Relaxed point defects in InGaAg2O4 (P2/m)

Each is one defect in a periodic cell, named by the atoms that it adds and removes. Nearby atoms may have rearranged, and its site needn't be the most stable one. Unless it was free, the lattice is the bulk crystal's, which may come from another functional.

One O vacancy (Ag24Ga12In12O47), relaxed in r2SCAN:
95
Lattice="7.2807 -6.2576 -6.276 7.2807 6.2576 -6.276 1.7731 0 12.497" pbc="T T T"
Ag 10.92 -0.011 -9.408
O 10.846 -3.201 -7.269
O 10.801 -0.015 -7.316
O 10.801 3.144 -7.316
Ga 10 -1.568 -6.281
In 12.724 -0.018 -6.299
Ga 10.005 1.564 -6.277
In 7.279 0.003 -6.245
In 7.279 3.126 -6.245
O 9.208 -3.181 -5.281
O 14.64 0.006 -5.271
O 11.692 1.564 -5.257
O 6.242 -4.693 -5.23
O 6.245 -1.564 -5.192
O 11.661 -1.565 -5.231
O 9.2 -0.01 -5.24
O 6.234 1.564 -5.206
O 9.2 3.138 -5.24
O 6.245 4.693 -5.192
Ag 9.092 -3.159 -3.18
Ag 11.802 -1.565 -3.154
Ag 14.523 -0.002 -3.174
Ag 11.809 1.564 -3.165
Ag 6.352 -4.693 -3.148
Ag 3.639 -3.117 -3.132
Ag 6.343 -1.523 -3.091
Ag 3.66 0.032 -3.125
Ag 9.09 0 -3.147
Ag 6.363 1.564 -3.105
Ag 3.66 3.097 -3.125
Ag 9.09 3.129 -3.147
Ag 6.343 4.652 -3.091
O 6.463 -4.693 -1.068
O 8.942 -3.118 -1.09
O 11.939 -1.553 -1.083
O 8.985 0.003 -1.059
O 14.408 -0.008 -1.075
O 11.925 1.564 -1.077
O 8.985 3.126 -1.059
O 6.438 -1.488 -0.996
O 3.565 0.072 -0.993
O 6.484 1.564 -1.013
O 6.438 4.617 -0.996
Ga 2.603 1.564 -0.157
In 10.896 -3.148 -0.117
Ga 8.155 -4.693 -0.042
In 5.444 -3.111 -0.023
Ga 2.719 -1.561 -0.005
Ga 8.166 -1.56 -0.023
Ga 13.609 -1.574 -0.023
In 10.895 -0.008 -0.022
In 16.306 -0.012 -0.049
Ga 8.194 1.564 -0.022
Ga 13.604 1.564 -0.046
In 10.895 3.137 -0.022
Ga 8.166 4.689 -0.023
In 5.441 0.082 0.174
In 5.441 3.047 0.174
O 9.855 -4.693 0.948
O 7.36 -3.135 1.005
O 4.381 -1.564 1.045
O 9.873 -1.598 0.993
O 7.434 -0.008 1.043
O 12.814 -0.003 0.999
O 1.927 0.052 0.995
O 9.881 1.564 1.023
O 7.434 3.136 1.043
O 9.873 4.727 0.993
Ag 4.711 1.564 2.713
Ag 9.934 -4.693 3.024
Ag 7.242 -3.127 3.102
Ag 4.521 -1.564 3.122
Ag 9.987 -1.586 3.084
Ag 1.811 0.031 3.096
Ag 7.296 -0.008 3.132
Ag 9.987 1.564 3.109
Ag 7.296 3.137 3.132
Ag 9.987 4.715 3.084
O 10.004 -4.693 5.11
O 4.658 1.564 5.075
O 7.127 -3.121 5.201
O 4.659 -1.576 5.193
O 10.093 -1.573 5.183
O 1.662 -0.011 5.186
O 7.149 -0.008 5.218
O 10.092 1.564 5.196
O 7.149 3.136 5.218
O 10.093 4.701 5.183
In 9.025 -3.117 6.227
In 3.615 0.019 6.159
Ga 6.311 1.564 6.207
Ga 6.328 -1.554 6.253
O 5.533 -3.126 7.275
O 5.508 0.011 7.256
O 5.508 3.118 7.256
